Relaxed structures: Pnma PbBi2S4(001) on P4/nmm NdOCl(001)

1 cell of PbBi2S4(001) on 3 of NdOCl(001), with [010] along [100]; the film is strained by +2.9% and −1.2% in the plane and +0.1% along its normal. The learned potential PET-MAD placed the film on the substrate, for up to three pairs of terminations. DFT then relaxed up to 6 Å on each side of the interface, with the rest of the substrate held and the rest of the film rigid, and the same atoms of each slab alone.

The interface (16 Bi, 18 Cl, 18 Nd, 18 O, 8 Pb and 32 S atoms), relaxed in r2SCAN+rVV10:
110
Lattice="4.0312 0 0 0 12.0936 0 0 0 64" pbc="T T F"
Cl 2.015 0.002 7.524
Cl 2.015 4.033 7.524
Cl 2.015 8.064 7.524
Nd 0.002 2.016 8.961
Nd 0.002 6.047 8.961
Nd 0.002 10.078 8.961
O 0.005 0.001 10.207
O 2.02 2.016 10.204
O 0.005 4.032 10.207
O 2.02 6.047 10.204
O 0.005 8.064 10.207
O 2.02 10.079 10.204
Nd 2.018 0.002 11.444
Nd 2.018 4.033 11.444
Nd 2.018 8.064 11.444
Cl 0 2.016 12.836
Cl 0 6.047 12.836
Cl 0 10.078 12.836
Cl 2.016 0 14.568
Cl 2.016 4.031 14.568
Cl 2.016 8.062 14.568
Nd 0 2.016 15.899
Nd 0 6.047 15.899
Nd 0 10.078 15.899
O 0 0 17.085
O 2.016 2.016 17.085
O 0 4.031 17.085
O 2.016 6.047 17.085
O 0 8.062 17.085
O 2.016 10.078 17.085
Nd 2.016 0 18.271
Nd 2.016 4.031 18.271
Nd 2.016 8.062 18.271
Cl 0 2.016 19.601
Cl 0 6.047 19.601
Cl 0 10.078 19.601
Cl 2.016 0 21.334
Cl 2.016 4.031 21.334
Cl 2.016 8.062 21.334
Nd 0.002 2.009 22.639
Nd 0.002 6.059 22.697
Nd 0.002 10.051 22.732
O 2.017 2.013 23.837
O 0.002 4.014 23.816
O 0.002 12.09 23.842
O 2.018 6.051 23.857
O 2.018 10.057 23.94
O 0.002 8.064 23.961
Nd 2.018 0.027 25.029
Nd 2.018 4.023 25.017
Nd 2.018 8.009 25.148
Cl 0.004 5.866 26.338
Cl 0 1.994 26.489
Cl 0.005 10.396 26.604
S 2.023 7.94 28.253
Pb 2.025 10.567 29.327
S 0.01 4.289 29.453
Bi 0.009 6.98 29.838
Bi 2.025 2.591 29.874
S 0.01 0.605 30.229
S 0.009 9.552 31.084
S 2.024 6.351 31.847
S 2.025 2.735 32.531
Bi 0.009 0.853 32.991
Bi 2.026 8.805 33.018
Pb 0.009 5.189 33.67
S 2.024 11.319 34.348
S 0.01 7.905 34.552
S 0.007 1.853 35.624
S 2.025 5.261 35.829
Pb 0.011 11.234 36.501
Bi 2.022 2.934 37.157
Bi 0.006 7.004 37.213
S 2.023 8.829 37.393
S 2.024 0.226 38.496
S 0.006 3.944 38.94
S 0.008 7.433 40.043
Bi 2.021 9.252 40.222
Bi 0.005 1.224 40.287
Pb 2.021 5.03 40.942
S 0.006 10.992 41.62
S 2.02 2.314 41.817
S 2.023 8.365 42.886
S 0.005 4.96 43.092
Pb 2.019 11.076 43.774
Bi 0.01 7.29 44.424
Bi 2.022 3.213 44.475
S 0.006 1.391 44.665
S 0.006 9.99 45.77
S 2.024 6.277 46.214
S 2.022 2.787 47.308
Bi 0.008 0.967 47.496
Bi 2.024 8.992 47.556
Pb 0.009 5.189 48.204
S 2.024 11.319 48.883
S 0.01 7.905 49.086
S 0.007 1.853 50.158
S 2.025 5.261 50.363
Pb 0.011 11.234 51.035
Bi 2.02 2.968 51.579
S 2.025 8.86 51.853
Bi 0.011 7.088 51.975
S 2.022 0.097 52.99
S 0.006 4.204 53.412
S 0.009 7.647 54.647
Bi 2.025 9.707 54.575
Bi 0.007 1.208 54.91
Pb 2.023 4.886 55.212
S 0.006 11.004 56.077
S 2.022 2.358 56.326

The strained slab of Pnma PbBi2S4(001) alone (16 Bi, 8 Pb and 32 S atoms), relaxed in r2SCAN+rVV10:
56
Lattice="4.0312 0 0 0 12.0936 0 0 0 40.96" pbc="T T F"
S 2.029 8.4 6.514
S 0.013 4.935 6.776
Pb 2.03 10.932 7.634
Bi 0.013 7.252 7.918
S 0.014 1.575 8.194
Bi 2.029 3.647 8.274
S 0.015 10.243 9.425
S 2.029 6.131 9.846
Bi 0.015 1.024 10.889
S 2.03 2.816 10.998
Bi 2.031 9.007 11.261
Pb 0.014 5.177 11.795
S 2.03 11.308 12.474
S 0.016 7.893 12.678
S 0.013 1.842 13.749
S 2.03 5.25 13.955
Pb 0.016 11.222 14.626
Bi 2.027 2.922 15.282
Bi 0.012 6.993 15.338
S 2.029 8.818 15.518
S 2.029 0.214 16.622
S 0.012 3.933 17.066
S 0.014 7.421 18.169
Bi 2.027 9.24 18.347
Bi 0.011 1.213 18.412
Pb 2.026 5.019 19.068
S 0.011 10.98 19.745
S 2.026 2.302 19.943
S 2.028 8.354 21.012
S 0.01 4.949 21.217
Pb 2.024 11.064 21.899
Bi 0.015 7.278 22.549
Bi 2.028 3.202 22.601
S 0.012 1.379 22.791
S 0.012 9.979 23.896
S 2.029 6.266 24.339
S 2.028 2.775 25.434
Bi 0.013 0.955 25.622
Bi 2.03 8.98 25.681
Pb 0.014 5.177 26.329
S 2.03 11.308 27.008
S 0.016 7.893 27.212
S 0.013 1.842 28.283
S 2.03 5.25 28.489
Pb 0.016 11.222 29.16
Bi 2.026 2.956 29.704
S 2.031 8.849 29.979
Bi 0.016 7.077 30.1
S 2.028 0.086 31.116
S 0.012 4.193 31.538
Bi 2.03 9.696 32.701
S 0.015 7.636 32.773
Bi 0.013 1.197 33.036
Pb 2.029 4.875 33.337
S 0.011 10.992 34.202
S 2.028 2.346 34.451
